Relaxed crystal structures

RbIn(SeO4)2 (R-3), relaxed in HSE06:
{"group": "R-3", "cell": {"a": 5.126, "c": 26.767}, "sites": [["Rb", "3a", 0, 0, 0], ["In", "3b", 0, 0, 0.5], ["Se", "6c", 0, 0, 0.2353], ["O", "6c", 0, 0, 0.2955], ["O", "18f", 0.021, 0.3123, 0.2148]]}

Rb3Lu2InO6 (C2/m), relaxed in HSE06:
{"group": "C2/m", "cell": {"a": 5.872, "b": 10.17, "c": 6.764, "beta": 106.81}, "sites": [["In", "2a", 0, 0, 0], ["Lu", "4g", 0, 0.3333, 0], ["Rb", "2d", 0, 0.5, 0.5], ["Rb", "4h", 0, 0.1653, 0.5], ["O", "4i", 0.7271, 0, 0.1747], ["O", "8j", 0.2238, 0.1656, 0.1748]]}

Rb2KInF6 (I4/m), relaxed in HSE06:
{"group": "I4/m", "cell": {"a": 6.418, "c": 9.324}, "sites": [["In", "2a", 0, 0, 0], ["K", "2b", 0, 0, 0.5], ["Rb", "4d", 0, 0.5, 0.25], ["F", "4e", 0, 0, 0.2238], ["F", "8h", 0.1591, 0.2824, 0]]}

RbTl2InF6 (R-3), relaxed in HSE06:
{"group": "R-3", "cell": {"a": 6.824, "c": 15.352}, "sites": [["Rb", "3a", 0, 0, 0], ["Tl", "6c", 0, 0, 0.2676], ["In", "3b", 0, 0, 0.5], ["F", "18f", 0.0369, 0.2598, 0.5825]]}

RbTl3InF7 (P1), relaxed in HSE06:
{"group": "P1", "cell": {"a": 6.517, "b": 6.642, "c": 7.895, "alpha": 115.17, "beta": 88.57, "gamma": 122.15}, "sites": [["In", "1a", 0, 0, 0], ["Tl", "1a", 0.3778, 0.7521, 0.149], ["Tl", "1a", 0.8031, 0.6945, 0.4527], ["Tl", "1a", 0.1915, 0.4357, 0.5496], ["Rb", "1a", 0.6244, 0.2377, 0.8668], ["F", "1a", 0.3561, 0.2296, 0.1862], ["F", "1a", 0.9444, 0.2995, 0.1669], ["F", "1a", 0.8351, 0.7992, 0.1606], ["F", "1a", 0.6415, 0.7641, 0.8154], ["F", "1a", 0.0535, 0.6998, 0.828], ["F", "1a", 0.156, 0.196, 0.8372], ["F", "1a", 0.4999, 0.827, 0.4906]]}

Rb3Lu2InO6 (Cm), relaxed in HSE06:
{"group": "Cm", "cell": {"a": 5.85, "b": 10.131, "c": 6.838, "beta": 106.57}, "sites": [["In", "2a", 0, 0, 0], ["Lu", "4b", 0.0008, 0.3335, 0.0042], ["Rb", "2a", 0.1664, 0, 0.5027], ["Rb", "4b", 0.1722, 0.3339, 0.5153], ["O", "2a", 0.3877, 0, 0.175], ["O", "4b", 0.8931, 0.1648, 0.1748], ["O", "2a", 0.6101, 0, 0.8265], ["O", "4b", 0.1078, 0.1661, 0.8264]]}
